Relaxed structures from a DFT study of the I2 stacking fault on (0001) in a random wurtzite Al0.667In0.333N alloy

They can include metastable forms and reference structures, such as a clean host or a free molecule. Learned potentials proposed many of the starting structures, and made any amorphous part.

The alloy (Al48In24N72), relaxed in r2SCAN:
144
Lattice="9.7429 -5.6251 0 0 11.2501 0 1.6238 -0.9375 15.7337" pbc="T T T"
In 3.317 -1.858 0.168
Al 6.556 -1.892 0.224
Al 9.664 -1.907 0.248
In 1.571 6.544 0.22
Al 8.065 -4.642 0.322
In 1.51 0.941 0.335
Al 8.084 0.957 0.348
Al 9.635 3.709 0.331
Al 5.016 6.559 0.347
Al 4.967 0.933 0.36
In 3.274 3.747 0.385
Al 6.538 3.753 0.424
N 6.514 -2.075 2.123
N 9.878 -1.966 2.149
N 8.149 -4.669 2.25
N 3.234 9.363 2.249
N 4.873 1.106 2.254
N 8.088 1.083 2.27
N 6.498 3.74 2.327
N 9.573 3.651 2.262
N 5.067 6.432 2.279
N 1.44 6.438 2.35
N 1.618 1.145 2.468
N 3.279 3.793 2.549
Al 8.063 4.716 2.83
Al 9.695 -3.7 2.889
In 8.156 -0.951 2.918
Al 6.476 1.922 2.893
Al 9.708 1.855 2.934
Al 1.595 4.635 2.913
Al 6.549 7.454 2.915
In 4.928 -0.91 2.987
Al 3.288 1.915 2.99
Al 4.961 4.637 2.97
In 3.261 7.392 2.953
In 1.544 10.328 2.991
N 7.967 4.823 4.735
N 9.516 -3.594 4.757
N 6.364 1.757 4.828
N 1.473 4.749 4.787
N 6.443 -3.68 4.88
N 3.383 1.735 4.896
N 9.909 1.809 4.878
N 5.059 4.564 4.904
N 1.755 -0.984 5.108
N 4.878 -0.963 5.134
N 8.046 -0.894 5.084
N 3.262 7.643 5.078
Al 9.715 -0.028 5.519
Al 4.882 2.723 5.538
In 1.606 2.774 5.55
In 8.114 2.823 5.472
Al 6.49 5.729 5.498
In 9.698 -5.55 5.595
Al 4.863 -2.797 5.61
Al 8.045 -2.759 5.562
Al 6.434 0.009 5.582
In 3.294 5.569 5.576
Al 1.659 8.461 5.633
Al 3.296 -0.03 5.666
N 9.788 -0.243 7.391
N 6.546 5.905 7.427
N 8.268 -2.875 7.472
N 6.318 0.104 7.457
N 4.717 2.695 7.485
N 4.704 8.361 7.506
N 3.209 0.009 7.6
N 8.301 2.954 7.624
N 1.629 8.619 7.554
N 9.758 -5.529 7.736
N 1.627 2.759 7.704
N 3.477 5.47 7.729
In 6.426 3.877 8.103
In 1.659 6.545 8.144
Al 8.159 -4.615 8.212
Al 9.775 -1.963 8.206
In 6.481 -1.911 8.197
Al 3.261 -1.836 8.179
Al 4.79 0.902 8.187
In 8.153 0.887 8.175
Al 3.218 3.656 8.215
Al 9.818 3.894 8.214
Al 4.924 6.614 8.199
Al 1.646 0.939 8.276
N 8.142 -4.593 10.142
N 3.446 -1.817 10.093
N 4.888 0.727 10.118
N 3.058 3.634 10.078
N 9.788 4 10.085
N 5.014 6.721 10.118
N 9.715 -1.939 10.159
N 1.652 0.937 10.193
N 6.444 4.025 10.231
N 1.43 6.456 10.232
N 6.546 -1.935 10.341
N 8.106 0.708 10.31
In 8.142 2.829 10.726
Al 9.735 -5.499 10.758
Al 6.484 -0.118 10.811
Al 3.221 -0.046 10.771
Al 1.56 2.769 10.792
In 4.836 2.76 10.788
In 3.291 5.609 10.834
Al 6.551 5.815 10.795
In 1.666 8.472 10.796
Al 4.93 -2.771 10.853
Al 8.153 -2.808 10.851
Al 9.724 -0.146 10.862
N 9.68 -5.414 12.674
N 2.998 -0.151 12.703
N 6.476 -0.194 12.67
N 1.598 2.8 12.737
N 6.522 5.914 12.69
N 4.868 -2.801 12.834
N 8.174 -2.771 12.796
N 9.934 -0.157 12.759
N 8.132 2.815 12.815
N 4.691 2.884 12.889
N 1.751 8.289 12.893
N 3.288 5.616 13.016
Al 1.536 0.975 13.339
Al 8.128 -4.582 13.398
Al 6.553 -1.914 13.38
Al 9.785 -1.913 13.438
In 4.791 0.832 13.404
Al 3.135 3.729 13.433
Al 4.913 6.593 13.421
Al 3.215 9.306 13.415
In 8.161 0.833 13.472
In 9.816 3.849 13.504
In 6.463 3.906 13.452
Al 1.632 6.506 13.458
N 8.141 -4.669 15.346
N 11.148 -4.62 15.272
N 6.726 -1.767 15.305
N 3.076 3.582 15.293
N 5.09 6.402 15.307
N 3.044 9.254 15.309
N 9.747 -1.839 15.409
N 11.149 1.009 15.351
N 5.022 0.782 15.495
N 8.136 0.972 15.616
N 6.692 3.823 15.569
N 9.72 3.802 15.648

The alloy (Al48In24N72), relaxed in r2SCAN:
144
Lattice="9.7429 -5.6251 0 0 11.2501 0 -1.6238 -0.9375 15.7364" pbc="T T T"
In 3.315 -1.862 0.194
Al 6.554 -1.884 0.19
Al 8.073 -4.644 0.34
Al 9.679 -1.923 0.277
In 1.516 0.923 0.308
Al 8.092 0.971 0.322
In 3.274 3.74 0.342
Al 9.645 3.713 0.309
In 1.567 6.534 0.288
Al 5.001 6.566 0.301
Al 4.978 0.944 0.382
Al 6.544 3.771 0.447
N 6.506 -2.052 2.069
N 8.106 1.103 2.219
N 0.172 3.615 2.216
N 5.037 6.462 2.198
N -0.152 9.285 2.211
N 8.161 -4.671 2.299
N 3.224 -1.895 2.286
N 4.903 1.134 2.304
N 1.64 1.095 2.413
N 6.502 3.786 2.382
N 3.287 3.766 2.482
N 1.424 6.404 2.451
Al 6.514 -3.777 2.828
In 8.167 -0.936 2.819
Al 0.016 1.86 2.947
Al 6.542 1.946 2.913
Al 4.899 4.698 2.907
Al 8.119 4.699 2.877
Al -0.064 7.522 2.926
In 1.525 -0.936 3.029
In 4.937 -0.907 2.981
Al 3.256 1.913 2.97
Al 1.655 4.581 2.99
In 3.27 7.383 2.999
N 6.288 -3.591 4.707
N 8.274 4.666 4.813
N 4.723 4.831 4.799
N 0.02 7.691 4.841
N 8.003 -0.838 4.934
N 3.122 1.747 4.885
N 0.098 1.764 4.867
N 6.675 1.811 4.858
N 1.781 4.545 4.924
N 4.814 -0.895 5.133
N 3.198 7.555 5.141
N 1.606 -0.96 5.164
Al 1.614 2.715 5.549
In 4.88 2.813 5.495
Al 8.173 2.877 5.5
In 6.51 5.689 5.529
Al 4.831 -2.767 5.607
In 8.091 -2.835 5.583
Al 0.016 -0.02 5.608
Al 3.177 -0.008 5.606
Al 6.468 -0.003 5.562
In 0.083 5.668 5.565
Al 3.239 5.69 5.588
Al 1.579 8.458 5.62
N 6.528 -0.231 7.428
N 8.126 3.023 7.445
N 5.042 -2.884 7.505
N 3.05 0.076 7.477
N 1.451 2.684 7.493
N 3.292 5.866 7.496
N 1.411 8.34 7.506
N -0.071 0.01 7.557
N 5.05 2.934 7.642
N 8.114 -2.862 7.726
N 0.219 5.49 7.723
N 6.521 5.713 7.688
In 8.146 0.955 8.119
In 3.17 3.839 8.136
Al 6.529 -1.953 8.236
In 3.217 -1.947 8.187
Al 1.517 0.887 8.179
In 4.879 0.869 8.194
Al -0.038 3.668 8.213
Al 6.573 3.892 8.178
Al 1.668 6.603 8.221
Al 4.921 6.615 8.215
Al -0.008 9.422 8.155
Al 8.13 -4.684 8.269
N 1.624 0.721 10.114
N -0.193 3.64 10.077
N 6.548 4.002 10.055
N 4.9 6.648 10.147
N 1.762 6.719 10.131
N 0.186 9.435 10.074
N 8.143 -4.689 10.187
N 6.467 -1.936 10.178
N 7.915 0.842 10.214
N 3.292 -1.943 10.333
N 4.85 0.706 10.324
N 3.191 4.012 10.26
In 4.907 2.829 10.72
Al 8.055 -2.856 10.794
Al 3.227 -0.124 10.805
Al -0.036 -0.05 10.77
In 1.574 2.752 10.799
In 8.156 2.851 10.8
In 0.03 5.614 10.83
Al 6.491 5.746 10.757
Al 3.301 5.811 10.799
Al 1.675 8.478 10.848
Al 4.903 -2.811 10.853
Al 6.474 -0.14 10.866
N 8.096 -2.828 12.739
N -0.252 -0.154 12.702
N 3.23 -0.198 12.664
N 6.437 5.832 12.671
N 3.273 5.915 12.697
N 4.926 -2.771 12.803
N 6.688 -0.153 12.765
N 4.895 2.813 12.807
N 1.618 8.449 12.824
N 8.244 2.663 12.893
N 1.437 2.877 12.906
N 0.038 5.612 13.006
Al 8.03 -4.651 13.343
Al 3.298 -1.915 13.381
Al 6.545 -1.914 13.439
In 1.546 0.82 13.403
Al -0.118 3.734 13.443
In 3.223 3.898 13.436
Al 1.653 6.592 13.419
Al 4.885 6.665 13.395
Al -0.028 9.3 13.408
In 4.908 0.835 13.473
Al 8.138 0.877 13.461
In 6.568 3.85 13.511
N 7.902 -4.621 15.282
N 3.469 -1.759 15.308
N 7.923 1.007 15.349
N -0.182 3.592 15.308
N 1.815 6.405 15.304
N 4.901 6.579 15.339
N -0.191 9.243 15.293
N 6.515 -1.842 15.415
N 1.786 0.769 15.492
N 4.891 0.988 15.622
N 3.452 3.822 15.557
N 6.477 3.809 15.653

The alloy (Al48In24N72), relaxed in r2SCAN:
144
Lattice="9.7429 -5.6251 0 0 11.2501 0 0 1.875 15.7348" pbc="T T T"
In 3.319 -1.87 0.222
Al 6.548 -1.889 0.195
Al 9.672 -1.916 0.269
In 1.524 0.939 0.309
Al 8.074 0.973 0.321
In 3.274 3.743 0.343
Al 9.646 3.717 0.3
In 1.569 6.534 0.272
Al 5.015 6.551 0.317
Al 8.079 6.605 0.346
Al 4.969 0.947 0.375
Al 6.546 3.771 0.444
N 6.493 -2.067 2.073
N 8.06 1.11 2.218
N 0.15 3.635 2.201
N 9.599 3.661 2.198
N 5.073 6.418 2.224
N 4.88 1.134 2.285
N 8.18 6.574 2.311
N 3.233 9.324 2.328
N 1.654 1.129 2.416
N 6.513 3.781 2.375
N 1.426 6.413 2.432
N 3.275 3.78 2.479
In 8.142 -0.927 2.816
Al 6.533 7.464 2.846
Al 0.026 1.889 2.946
Al 9.659 1.884 2.877
Al 6.487 1.957 2.929
Al 4.908 4.646 2.939
Al 8.133 4.686 2.882
In 4.943 -0.894 2.991
Al 3.269 1.934 2.998
Al 1.632 4.591 2.97
In 3.302 7.331 2.993
In 1.529 10.339 2.989
N 6.333 7.645 4.739
N 9.628 1.979 4.757
N 8.3 4.637 4.834
N 7.919 -0.795 4.917
N 0.121 1.837 4.863
N 3.251 1.842 4.935
N 6.441 1.916 4.892
N 1.728 4.55 4.888
N 4.75 4.58 4.862
N 4.831 -0.86 5.136
N 3.446 7.344 5.143
N 1.628 10.477 5.107
Al 4.813 2.787 5.493
Al 8.088 2.795 5.45
In 6.501 5.633 5.476
In 8.11 -2.781 5.586
Al 3.223 0.053 5.629
Al 6.446 0.093 5.613
Al 1.664 2.756 5.565
Al 3.247 5.492 5.6
In 0.01 5.641 5.58
In 1.67 8.42 5.625
Al 4.888 8.532 5.611
Al 0.019 11.312 5.577
N 8.148 2.569 7.337
N 4.675 2.871 7.384
N 3.055 -0.064 7.519
N 6.651 -0.034 7.514
N 1.57 2.8 7.528
N 3.079 5.475 7.532
N 9.722 5.838 7.504
N 4.933 8.709 7.514
N 6.665 5.756 7.629
N 8.138 -2.721 7.73
N 0.008 5.586 7.726
N 1.835 8.297 7.775
In 6.498 3.677 8.139
In 4.787 6.672 8.127
In 0.002 9.383 8.118
Al 6.549 -1.791 8.232
In 4.843 0.887 8.209
Al 8.157 0.868 8.218
Al 1.611 0.979 8.167
Al 3.156 3.675 8.159
Al 1.593 6.472 8.245
Al 8.179 6.71 8.213
Al 3.292 9.435 8.226
Al 0.025 3.752 8.258
N 1.807 0.995 10.084
N 3.259 3.519 10.098
N 1.435 6.447 10.102
N 8.161 6.812 10.082
N 3.387 9.539 10.136
N 6.527 -1.778 10.159
N 8.093 0.881 10.168
N 0.033 3.747 10.181
N 9.533 3.652 10.213
N 4.917 0.872 10.347
N 6.472 3.512 10.28
N 4.813 6.831 10.254
In 6.518 5.63 10.71
Al 8.116 -2.687 10.759
Al 9.678 -0.045 10.796
Al 4.857 2.687 10.804
Al 1.591 2.76 10.77
In 3.207 5.554 10.788
In 1.655 8.429 10.827
Al 4.926 8.629 10.801
In 0.033 11.285 10.804
Al 3.298 0.043 10.857
Al 6.53 0.007 10.859
Al 8.093 2.672 10.859
N 8.062 -2.601 12.673
N 9.715 -0.015 12.74
N 4.857 2.616 12.661
N 1.373 2.66 12.703
N 4.898 8.729 12.7
N 3.243 0.012 12.832
N 6.548 0.044 12.807
N 8.308 2.661 12.758
N 6.516 5.624 12.797
N 3.062 5.691 12.894
N 0.127 11.102 12.9
N 1.663 8.428 13.009
Al 9.654 -1.837 13.345
Al 6.509 -1.772 13.398
Al 1.599 0.864 13.415
Al 4.92 0.899 13.384
Al 8.165 0.901 13.439
In 3.171 3.637 13.394
Al 1.507 6.546 13.434
In 4.845 6.71 13.432
Al 3.281 9.406 13.426
In 6.531 3.651 13.472
In 8.187 6.665 13.502
Al 0.015 9.314 13.46
N 6.528 -1.863 15.345
N 9.526 -1.806 15.283
N 5.086 1.051 15.313
N 9.538 3.817 15.35
N 1.441 6.403 15.299
N 3.451 9.215 15.316
N 1.443 12.06 15.304
N 8.129 0.974 15.413
N 3.41 3.59 15.479
N 6.505 3.804 15.612
N 5.078 6.63 15.551
N 8.102 6.623 15.645

The alloy (Al48In24N72), relaxed in r2SCAN:
144
Lattice="9.7429 -5.6251 0 0 11.2501 0 -1.6238 0.9375 15.737" pbc="T T T"
In 3.314 -1.859 0.171
Al 6.555 -1.894 0.206
Al 8.077 -4.644 0.346
Al 9.671 -1.917 0.264
In 1.536 0.924 0.303
Al 8.078 0.956 0.33
Al 9.646 3.707 0.309
In 1.555 6.547 0.276
Al 5.015 6.562 0.318
Al 4.966 0.934 0.365
In 3.278 3.738 0.355
Al 6.536 3.765 0.454
N 6.513 -2.083 2.089
N 8.066 1.068 2.23
N 0.158 3.63 2.184
N 5.072 6.453 2.224
N -0.136 9.269 2.208
N 8.186 -4.678 2.3
N 4.877 1.101 2.27
N 3.234 9.353 2.254
N 1.688 1.102 2.414
N 6.493 3.769 2.398
N 1.4 6.442 2.446
N 3.285 3.784 2.499
In 8.152 -0.967 2.874
Al 0.058 1.874 2.91
Al 6.484 1.908 2.897
Al 1.623 4.609 2.94
Al 4.899 4.703 2.949
Al 8.138 4.682 2.852
In 3.282 7.383 2.949
Al -0.13 7.514 2.941
Al 6.55 7.456 2.882
In 4.94 -0.933 2.985
Al 3.299 1.926 2.998
In 1.551 10.312 3.014
N 8.323 4.629 4.75
N 6.393 -3.64 4.807
N 6.45 1.697 4.814
N 0.199 1.785 4.781
N 1.719 4.608 4.815
N 3.328 1.843 4.94
N 4.73 4.831 4.866
N -0.231 7.6 4.87
N 7.947 -0.914 5.003
N 1.698 -0.965 5.148
N 4.854 -0.968 5.128
N 3.368 7.585 5.066
In 6.497 3.756 5.437
In 8.148 -4.667 5.547
Al 1.707 0.934 5.545
Al 4.897 0.881 5.541
Al 8.021 0.903 5.522
Al 3.243 3.729 5.47
In 1.537 6.601 5.547
Al 4.908 6.631 5.541
Al 6.442 -1.886 5.635
In -0.008 3.717 5.636
Al 0.05 9.401 5.572
Al 3.286 9.351 5.667
N 8.069 0.749 7.431
N 5.054 0.815 7.425
N 1.524 1.043 7.447
N 3.051 3.697 7.397
N 5.062 6.693 7.446
N 0.156 9.516 7.498
N 6.535 -1.93 7.582
N 6.505 4.016 7.571
N 3.281 9.153 7.558
N 8.198 -4.624 7.713
N 1.343 6.686 7.704
N -0.022 3.741 7.775
In 8.158 2.783 8.111
In 3.233 5.738 8.093
Al 4.935 -2.809 8.199
In 3.242 -0.05 8.193
Al 6.528 -0.097 8.177
Al 0.064 0.067 8.173
Al 1.569 2.783 8.189
In 4.856 2.797 8.158
Al -0.124 5.598 8.208
Al 6.558 5.788 8.173
Al 1.621 8.494 8.219
Al 8.124 -2.799 8.29
N 4.902 -2.732 10.139
N 6.462 -0.065 10.145
N 0.205 0.071 10.095
N 1.646 2.606 10.123
N -0.255 5.555 10.076
N 6.5 5.901 10.051
N 1.734 8.603 10.136
N 8.119 -2.799 10.209
N 7.918 2.714 10.211
N 3.208 5.893 10.232
N 3.294 -0.06 10.344
N 4.843 2.593 10.301
In 1.549 4.665 10.74
In 4.893 4.7 10.749
Al 6.476 -3.622 10.79
Al 8.031 -0.971 10.821
Al 4.903 -0.938 10.844
Al 6.467 1.736 10.845
Al -0.034 1.841 10.778
Al 3.236 1.757 10.82
In 8.14 4.742 10.756
Al 3.292 7.691 10.79
Al 1.679 -0.89 10.868
In 0.017 7.508 10.869
N 6.432 -3.545 12.693
N -0.254 1.731 12.703
N 3.234 1.68 12.673
N 3.267 7.792 12.692
N 1.619 -0.925 12.838
N 4.925 -0.899 12.795
N 8.087 -0.948 12.756
N 6.679 1.721 12.75
N 4.887 4.69 12.83
N 8.236 4.544 12.864
N 1.426 4.773 12.86
N 0.031 7.496 13.032
Al 8.028 -2.775 13.353
Al 4.878 -2.71 13.401
Al 3.302 -0.039 13.381
Al 6.534 -0.035 13.441
In 1.547 2.72 13.376
Al -0.12 5.614 13.446
In 3.208 5.776 13.44
Al 1.654 8.468 13.43
Al -0.036 11.179 13.397
In 4.91 2.71 13.483
Al 8.122 2.761 13.454
In 6.567 5.721 13.522
N 4.904 -2.799 15.344
N 7.909 -2.75 15.289
N 3.477 0.108 15.305
N 7.901 2.88 15.344
N -0.176 5.47 15.312
N 1.823 8.273 15.316
N -0.2 11.118 15.283
N 6.505 0.031 15.411
N 1.79 2.656 15.464
N 4.884 2.859 15.63
N 3.449 5.697 15.562
N 6.474 5.679 15.667

The alloy (Al48In24N72), relaxed in r2SCAN:
144
Lattice="9.7429 -5.6251 0 0 11.2501 0 0 -1.875 15.7421" pbc="T T T"
In 3.314 -1.857 0.177
Al 6.554 -1.893 0.21
Al 8.077 -4.645 0.344
Al 9.668 -1.916 0.27
In 1.533 0.929 0.298
Al 8.078 0.963 0.328
In 3.277 3.742 0.341
Al 9.647 3.711 0.3
In 1.562 6.552 0.274
Al 5.014 6.562 0.313
Al 4.962 0.939 0.366
Al 6.537 3.768 0.45
N 6.51 -2.081 2.103
N 8.063 1.09 2.232
N 0.148 3.634 2.197
N 9.604 3.65 2.195
N 5.066 6.451 2.219
N 8.182 -4.681 2.296
N 3.23 -1.879 2.262
N 4.862 1.116 2.27
N 1.678 1.11 2.406
N 6.49 3.772 2.388
N 1.419 6.457 2.438
N 3.277 3.792 2.481
Al 6.546 -3.807 2.883
In 8.147 -0.941 2.87
Al 0.049 1.865 2.917
Al 6.467 1.92 2.899
Al 9.634 1.898 2.928
Al 1.624 4.623 2.927
Al 4.896 4.695 2.938
Al 8.135 4.678 2.852
In 1.533 -0.926 3.011
In 4.936 -0.912 2.986
Al 3.276 1.945 2.999
In 3.301 7.405 2.962
N 8.318 4.611 4.745
N 6.384 -3.677 4.81
N 6.405 1.711 4.819
N 0.185 1.75 4.793
N 9.569 1.978 4.849
N 1.707 4.631 4.798
N 4.727 4.8 4.849
N 3.273 1.878 4.943
N 7.941 -0.841 5.011
N 1.663 -0.957 5.137
N 4.864 -0.933 5.136
N 3.424 7.639 5.088
Al 8.031 1.006 5.492
Al 3.213 3.767 5.491
In 6.504 3.751 5.462
In 1.614 6.62 5.548
In 8.134 -4.696 5.577
Al 6.457 -1.901 5.565
In 9.708 -1.914 5.554
Al 1.693 0.917 5.59
Al 4.822 0.919 5.551
Al 4.892 6.566 5.559
Al 0.036 9.382 5.588
Al 3.27 -1.828 5.66
N 6.672 -2.071 7.436
N 8.096 1.195 7.389
N 2.997 3.87 7.44
N 3.145 -1.788 7.54
N 1.612 0.935 7.543
N 4.681 0.888 7.459
N 4.929 6.326 7.473
N 0.058 9.414 7.538
N 6.66 3.877 7.598
N 8.162 -4.74 7.742
N 9.689 -2.074 7.661
N 1.777 6.703 7.699
In 6.492 -0.049 8.119
Al 1.559 2.761 8.149
In 4.814 2.927 8.111
Al 8.194 2.949 8.126
In 4.852 -2.905 8.205
Al 0.045 -0.004 8.22
Al 3.173 -0.018 8.176
In 9.721 0.004 8.154
Al 3.268 5.644 8.173
Al 6.548 5.632 8.246
Al 1.66 8.52 8.211
Al 8.136 -2.921 8.282
N 1.427 2.714 10.031
N 8.159 3.068 10.014
N 3.26 -0.2 10.117
N 3.379 5.761 10.109
N 1.819 8.519 10.125
N 8.086 -2.881 10.214
N 9.524 -0.091 10.249
N 0.038 0.001 10.164
N 4.828 3.08 10.244
N 6.521 5.706 10.172
N 6.471 -0.226 10.274
N 4.919 -2.889 10.354
In 6.531 1.887 10.717
Al 9.686 -3.792 10.8
Al 4.857 -1.061 10.802
Al 1.599 -0.969 10.791
In 3.196 1.836 10.774
In 1.642 4.679 10.842
Al 8.121 4.809 10.76
Al 4.922 4.87 10.807
In 0.032 7.554 10.792
Al 6.526 -3.758 10.881
Al 8.082 -1.078 10.876
Al 3.3 7.53 10.858
N 9.725 -3.763 12.744
N 1.374 -1.08 12.713
N 4.862 -1.135 12.662
N 8.067 4.892 12.675
N 4.894 4.976 12.704
N 6.549 -3.715 12.82
N 8.298 -1.091 12.773
N 6.519 1.876 12.803
N 3.243 7.505 12.834
N 3.059 1.955 12.886
N 0.12 7.356 12.89
N 1.657 4.678 13.015
Al 9.657 -5.586 13.355
Al 4.925 -2.853 13.385
Al 8.163 -2.852 13.446
In 3.177 -0.101 13.383
In 4.846 2.96 13.439
Al 3.278 5.652 13.43
Al 6.509 5.723 13.404
Al 1.594 8.366 13.404
In 6.528 -0.097 13.487
Al 1.508 2.801 13.45
In 8.19 2.912 13.519
Al 0.006 5.569 13.459
N 9.529 -5.557 15.29
N 5.099 -2.701 15.313
N 9.53 0.067 15.349
N 1.442 2.662 15.316
N 3.448 5.465 15.316
N 6.53 5.639 15.35
N 1.429 8.31 15.289
N 8.129 -2.781 15.422
N 3.412 -0.156 15.467
N 6.506 0.05 15.632
N 5.077 2.885 15.56
N 8.097 2.868 15.662

The alloy (Al48In24N72), relaxed in r2SCAN:
144
Lattice="9.7429 -5.6251 0 0 11.2501 0 1.6238 0.9375 15.7388" pbc="T T T"
In 3.316 -1.852 0.172
Al 6.555 -1.891 0.207
Al 9.673 -1.916 0.266
In 1.536 0.929 0.3
Al 8.08 0.958 0.328
In 3.282 3.742 0.343
Al 9.649 3.711 0.311
In 1.558 6.543 0.286
Al 5.01 6.563 0.309
Al 4.969 0.94 0.366
Al 8.077 6.611 0.351
Al 6.532 3.765 0.451
N 6.511 -2.077 2.095
N 9.906 -1.991 2.186
N 8.07 1.072 2.232
N 9.607 3.655 2.211
N 5.056 6.458 2.216
N 4.88 1.12 2.269
N 8.181 6.582 2.311
N 3.239 9.385 2.254
N 1.69 1.115 2.407
N 6.482 3.769 2.392
N 3.293 3.794 2.48
N 1.411 6.441 2.456
Al 8.118 4.681 2.839
Al 9.812 -3.743 2.92
In 8.159 -0.966 2.876
Al 6.488 1.911 2.907
Al 9.624 1.894 2.931
Al 1.637 4.6 2.945
In 3.282 7.418 2.945
Al 6.527 7.455 2.878
In 4.948 -0.903 2.985
Al 3.297 1.948 2.995
Al 4.894 4.711 2.953
In 1.55 10.333 3.016
N 8.26 4.623 4.731
N 9.963 -3.839 4.796
N 6.465 1.681 4.833
N 1.745 4.573 4.816
N 6.331 7.589 4.806
N 3.319 1.877 4.927
N 9.543 1.984 4.853
N 4.724 4.848 4.877
N 7.959 -0.923 5.01
N 4.884 -0.908 5.129
N 3.334 7.679 5.062
N 1.676 10.317 5.152
Al 8.074 0.908 5.508
Al 3.271 3.736 5.532
In 6.465 3.725 5.471
Al 9.748 3.801 5.525
In 1.564 6.57 5.504
In 8.131 6.598 5.475
Al 6.438 -1.91 5.594
Al 4.866 0.941 5.559
Al 1.734 0.95 5.584
Al 4.804 6.647 5.564
In 9.751 -1.906 5.659
Al 3.302 9.456 5.665
N 8.294 0.782 7.4
N 9.713 3.994 7.413
N 6.531 -2.128 7.497
N 1.702 1.004 7.536
N 4.769 1.033 7.459
N 3.224 3.733 7.508
N 4.636 6.671 7.494
N 6.305 3.687 7.622
N 1.56 6.365 7.628
N 8.284 6.692 7.609
N 3.42 9.52 7.569
N 9.776 -1.923 7.795
Al 3.17 5.563 8.129
Al 9.831 5.765 8.117
In 1.64 8.444 8.118
In 6.476 -0.079 8.167
Al 3.295 0.075 8.166
Al 1.666 2.812 8.234
Al 4.77 2.775 8.18
In 8.139 2.762 8.177
In 6.448 5.746 8.161
Al 4.875 8.46 8.183
Al 8.158 -2.806 8.269
Al 9.753 -0.087 8.274
N 3.041 5.512 10.015
N 9.785 5.881 10.008
N 3.44 0.068 10.087
N 4.862 2.589 10.121
N 4.984 8.573 10.111
N 8.134 -2.734 10.187
N 9.704 -0.061 10.209
N 1.658 2.808 10.172
N 1.412 8.341 10.219
N 6.537 -0.075 10.328
N 8.098 2.585 10.317
N 6.447 5.893 10.289
In 8.159 4.705 10.732
Al 9.74 -3.632 10.764
Al 4.919 -0.907 10.845
Al 6.474 1.747 10.803
Al 3.212 1.826 10.786
Al 1.559 4.641 10.796
In 4.81 4.632 10.764
In 3.259 7.475 10.839
Al 6.533 7.688 10.822
In 1.656 10.358 10.78
Al 8.144 -0.941 10.875
Al 9.716 1.737 10.878
N 9.688 -3.549 12.677
N 2.993 1.723 12.709
N 6.48 1.673 12.661
N 1.603 4.672 12.74
N 6.512 7.795 12.714
N 4.864 -0.93 12.826
N 8.171 -0.9 12.814
N 9.931 1.722 12.773
N 8.148 4.69 12.816
N 4.678 4.762 12.878
N 1.743 10.165 12.881
N 3.28 7.488 13.012
Al 8.131 -2.713 13.403
Al 3.215 -0.075 13.402
Al 6.547 -0.042 13.383
Al 9.788 -0.04 13.441
In 4.796 2.707 13.38
Al 1.536 2.848 13.351
Al 3.131 5.61 13.446
In 6.464 5.771 13.43
Al 4.896 8.466 13.43
In 8.153 2.711 13.478
In 9.818 5.723 13.529
Al 1.634 8.381 13.462
N 8.153 -2.798 15.348
N 11.155 -2.747 15.287
N 6.725 0.113 15.307
N 3.07 5.472 15.311
N 5.063 8.279 15.318
N 3.05 11.122 15.287
N 9.756 0.03 15.415
N 11.157 2.881 15.353
N 5.039 2.656 15.465
N 8.135 2.861 15.625
N 6.701 5.7 15.552
N 9.722 5.682 15.676
